Computed properties of SnHg3Se4 (P-43m)

SnHg3Se4 was derived from MgHg3Se4 (P-43m; itself a constructed crystal) by replacing Mg by Sn.

How was it computed?
We optimised the atoms and lattice with plane-wave PBEsol in GPAW, keeping the symmetry. For comparison we relaxed it with the hybrid HSE06 (VASP) and the machine-learned potential MACE-MPA-0.

Computing times, on virtual CPUs of a shared Intel Xeon server
Method | k-points | One run
PBEsol (GPAW) | 4×4×4 | 2 min on 2 CPUs
r2SCAN (VASP) | 4×4×4 | not given
HSE06 (VASP) | 3×3×3 | not given
MACE-MPA-0 | n/a | under 1 s on 1 CPU
One run is the wall time to compute the 8-atom cell from scratch, at fixed geometry with those k-points, plus any analysis of its bands, orbitals and charges, which differs between methods. Semilocal runs correct the energies, forces and stresses of HSE06 (VASP) for a coarse k-mesh, and a single run's time leaves them out.

Spin-orbit coupling is left out of the properties listed below, though the crystal holds Hg. The HSE06 k-mesh is coarse, which can put its gap about 0.1 eV off.

Where are the atoms?
{"space_group": "P-43m (No. 215)", "abc_angstrom": [6.274, 6.274, 6.274], "angles": [90, 90, 90], "sites": [["Sn", "1a", 0, 0, 0], ["Se", "4e", 0.2585, 0.2585, 0.2585], ["Hg", "3c", 0, 0.5, 0.5]]}

Sn has 4 Se at 2.81 Å; Hg has 4 Se at 2.69 Å.

What does the calculation predict?
Property | PBEsol | HSE06 | MACE-MPA-0
Band gap (eV) | 0.00 | 0.53 | n/a
Formation energy (eV/atom) | −0.182 | −0.238 | −0.196
Volume per atom (Å³) | 30.87 | 31.67 | 33.39
Bulk modulus (GPa) | 46 | n/a | n/a
Harmonic-mean electron mass (m_e) | n/a | 0.243 | n/a
Harmonic-mean hole mass (m_e) | n/a | 0.84 | n/a

It has no band gap in PBEsol. Hartree-Fock in the program VASP has no result, as it failed a test of convergence.

What is known of its stability?
At 0 K, PBEsol finds no imaginary vibration at the zone centre, though optPBE-vdW in the program VASP finds a vibration that is very soft or unstable.